Relaxed structures from a DFT study of P on Si's site in Si3N4 (P63/m)

They can include metastable forms, forms that only their symmetry keeps from distorting, and reference structures, such as a clean host or a free molecule. Many lattices were held, and may come from another functional. Learned potentials proposed many of the starting structures, and made any amorphous part.

A supercell with the defect (48 N, 1 P and 35 Si atoms, charge -1), relaxed in HSE06:
84
Lattice="3.8027 -6.5865 -5.8122 3.8027 6.5865 -5.8122 7.6055 0 5.8122" pbc="T T T"
N 9.794 -0.149 -9.495
N 6.221 -1.983 -9.447
N 6.602 2.172 -9.439
Si 10.004 -1.16 -8.087
Si 5.396 -1.523 -7.993
Si 7.385 2.703 -7.964
N 9.997 -0.221 -6.6
Si 7.828 -2.673 -6.548
N 6.24 -1.969 -6.541
Si 5.202 1.143 -6.535
Si 9.813 1.51 -6.535
N 6.589 2.155 -6.537
N 5.23 -4.482 -5.085
Si 3.589 -3.896 -5.079
N 3.799 -2.183 -5.076
N 8.629 -2.172 -5.093
N 11.411 -2.195 -5.093
Si 5.398 -1.53 -5.08
Si 13.003 -1.519 -5.095
Si 10.035 -1.147 -5.118
N 5.209 0.191 -5.084
N 12.796 0.204 -5.087
N 8.974 1.868 -5.086
Si 7.422 2.732 -5.087
N 7.691 4.33 -5.09
N 4.789 4.372 -5.088
P 4.977 6.081 -5.085
Si 6.014 -4.992 -3.611
N 7.623 -4.388 -3.627
N 10.395 -4.401 -3.634
Si 7.827 -2.668 -3.63
N 6.239 -1.963 -3.624
N 2.35 -0.219 -3.583
N 10.016 -0.224 -3.635
Si 5.2 1.141 -3.632
Si 12.796 1.155 -3.632
Si 9.817 1.501 -3.644
N 3.794 2.157 -3.648
N 6.587 2.155 -3.639
N 11.411 2.188 -3.625
Si 3.988 3.856 -3.633
N 5.193 -4.535 -2.158
Si 11.194 -3.897 -2.182
N 3.788 -2.166 -2.172
N 8.643 -2.19 -2.179
N 11.41 -2.189 -2.164
Si 5.394 -1.523 -2.158
Si 10.03 -1.158 -2.176
N 5.196 0.203 -2.173
N 12.821 0.198 -2.183
N 8.979 1.964 -2.185
Si 7.391 2.685 -2.209
N 4.812 4.384 -2.204
N 7.595 4.404 -2.202
N 12.43 4.365 -2.154
Si 9.192 5.065 -2.204
Si 2.388 -1.158 -2.088
Si 8.984 -5.432 -0.728
N 7.609 -4.391 -0.725
N 10.402 -4.418 -0.725
Si 7.817 -2.671 -0.721
N 6.274 -1.928 -0.732
N 2.184 -0.151 -0.678
N 9.98 -0.219 -0.713
Si 5.203 1.145 -0.718
Si 9.8 1.501 -0.73
Si 2.215 1.589 -0.74
N 3.82 2.195 -0.74
N 6.593 2.187 -0.74
N 11.399 2.156 -0.719
Si 11.591 3.856 -0.734
N 10.019 4.601 -0.741
N 8.641 -2.2 0.738
Si 5.347 -1.547 0.725
N 5.249 0.215 0.726
N 8.974 1.959 0.724
Si 7.394 2.677 0.716
Si 10.018 -1.155 0.76
Si 7.815 -2.677 2.189
N 6.269 -1.936 2.187
Si 5.197 1.147 2.166
Si 9.8 1.503 2.181
N 5.204 0.209 3.628
N 8.994 2.04 3.616

A supercell with the defect (48 N, 1 P and 35 Si atoms, charge -1), relaxed in PBEsol:
84
Lattice="3.8027 -6.5865 -5.8122 3.8027 6.5865 -5.8122 7.6055 0 5.8122" pbc="T T T"
N 9.797 -0.14 -9.497
N 6.237 -1.989 -9.447
N 6.593 2.162 -9.438
Si 10.015 -1.147 -8.089
Si 5.406 -1.538 -7.992
Si 7.37 2.703 -7.964
N 9.998 -0.207 -6.601
Si 7.847 -2.676 -6.549
N 6.253 -1.979 -6.54
Si 5.194 1.13 -6.535
Si 9.806 1.526 -6.534
N 6.577 2.154 -6.534
N 5.224 -4.474 -5.086
Si 3.576 -3.898 -5.079
N 3.8 -2.185 -5.077
N 8.646 -2.17 -5.093
N 11.414 -2.194 -5.09
Si 5.407 -1.547 -5.08
Si 13.012 -1.531 -5.094
Si 10.045 -1.132 -5.119
N 5.205 0.176 -5.085
N 12.789 0.192 -5.089
N 8.959 1.887 -5.086
Si 7.401 2.748 -5.087
N 4.82 4.369 -5.089
N 7.654 4.361 -5.089
P 4.964 6.095 -5.085
N 3.796 2.156 -3.651
Si 6.012 -4.98 -3.609
N 7.626 -4.388 -3.628
N 10.384 -4.403 -3.632
Si 7.844 -2.67 -3.631
N 6.251 -1.973 -3.623
N 2.352 -0.207 -3.582
N 10.019 -0.209 -3.635
Si 5.193 1.128 -3.634
Si 12.786 1.143 -3.633
Si 9.809 1.518 -3.644
N 6.575 2.155 -3.64
N 11.41 2.189 -3.626
Si 4.009 3.854 -3.636
N 5.187 -4.518 -2.158
Si 11.181 -3.896 -2.181
N 3.788 -2.168 -2.177
N 8.657 -2.188 -2.178
N 11.412 -2.188 -2.162
Si 5.4 -1.539 -2.158
Si 10.04 -1.145 -2.175
N 5.191 0.189 -2.174
N 12.817 0.185 -2.184
N 8.971 1.976 -2.185
Si 7.377 2.688 -2.208
N 4.831 4.383 -2.205
N 7.597 4.404 -2.196
Si 9.2 5.052 -2.203
Si 2.397 -1.146 -2.087
Si 8.975 -5.443 -0.729
N 7.608 -4.391 -0.724
N 10.393 -4.427 -0.724
Si 7.829 -2.672 -0.72
N 6.277 -1.937 -0.726
N 9.984 -0.206 -0.711
N 2.186 -0.143 -0.676
Si 5.198 1.133 -0.719
Si 9.796 1.516 -0.731
Si 2.213 1.6 -0.742
N 3.824 2.193 -0.741
N 6.582 2.186 -0.739
N 11.401 2.155 -0.719
Si 11.611 3.854 -0.733
N 10.033 4.594 -0.74
N 8.656 -2.2 0.737
Si 5.34 -1.557 0.726
N 5.252 0.204 0.726
N 8.967 1.97 0.724
Si 7.381 2.68 0.718
Si 10.028 -1.143 0.76
Si 7.828 -2.678 2.187
N 6.273 -1.947 2.183
Si 5.191 1.136 2.166
Si 9.797 1.517 2.18
N 5.198 0.197 3.627
N 8.991 2.056 3.614
N 8.643 -2.223 3.655

A supercell with the defect (48 N, 1 P and 35 Si atoms, charge -1), relaxed in RPBE:
84
Lattice="3.8027 -6.5865 -5.8122 3.8027 6.5865 -5.8122 7.6055 0 5.8122" pbc="T T T"
N 9.801 -0.141 -9.497
N 6.236 -1.987 -9.447
N 6.597 2.161 -9.438
Si 10.013 -1.148 -8.089
Si 5.405 -1.535 -7.993
Si 7.373 2.703 -7.964
N 9.994 -0.209 -6.601
Si 7.844 -2.675 -6.549
N 6.254 -1.972 -6.541
Si 5.198 1.131 -6.536
Si 9.805 1.523 -6.534
N 6.582 2.151 -6.534
N 5.227 -4.471 -5.086
Si 3.578 -3.897 -5.078
N 3.8 -2.183 -5.076
N 8.641 -2.167 -5.093
N 11.413 -2.195 -5.091
Si 5.407 -1.542 -5.08
Si 13.01 -1.53 -5.094
Si 10.042 -1.134 -5.119
N 5.21 0.178 -5.086
N 12.793 0.193 -5.089
N 8.957 1.88 -5.086
Si 7.405 2.748 -5.087
N 4.821 4.363 -5.09
N 7.653 4.362 -5.089
P 4.957 6.096 -5.085
N 3.796 2.154 -3.65
Si 6.013 -4.983 -3.61
N 7.627 -4.388 -3.628
N 10.388 -4.407 -3.632
Si 7.841 -2.668 -3.631
N 6.252 -1.967 -3.622
N 2.346 -0.21 -3.582
N 10.015 -0.212 -3.635
Si 5.196 1.13 -3.634
Si 12.788 1.145 -3.633
Si 9.808 1.515 -3.645
N 6.579 2.152 -3.64
N 11.409 2.189 -3.627
Si 4.006 3.853 -3.636
N 5.188 -4.522 -2.158
Si 11.184 -3.897 -2.181
N 3.788 -2.167 -2.176
N 8.653 -2.186 -2.178
N 11.411 -2.188 -2.162
Si 5.401 -1.535 -2.157
Si 10.037 -1.146 -2.175
N 5.195 0.192 -2.174
N 12.822 0.187 -2.184
N 8.97 1.971 -2.186
Si 7.379 2.686 -2.208
N 4.827 4.385 -2.206
N 7.597 4.405 -2.197
Si 9.2 5.055 -2.203
Si 2.394 -1.147 -2.087
Si 8.977 -5.441 -0.728
N 7.607 -4.391 -0.724
N 10.397 -4.429 -0.724
Si 7.827 -2.67 -0.72
N 6.279 -1.931 -0.726
N 9.978 -0.209 -0.711
N 2.19 -0.144 -0.676
Si 5.2 1.134 -0.719
Si 9.795 1.512 -0.731
Si 2.215 1.597 -0.742
N 3.825 2.193 -0.741
N 6.586 2.183 -0.74
N 11.4 2.153 -0.72
Si 11.608 3.854 -0.733
N 10.032 4.596 -0.74
N 8.652 -2.199 0.737
Si 5.339 -1.557 0.726
N 5.254 0.205 0.726
N 8.966 1.965 0.724
Si 7.383 2.678 0.718
Si 10.024 -1.144 0.761
Si 7.826 -2.677 2.188
N 6.274 -1.941 2.183
Si 5.194 1.136 2.166
Si 9.796 1.513 2.18
N 5.202 0.199 3.628
N 8.991 2.052 3.615
N 8.64 -2.222 3.656
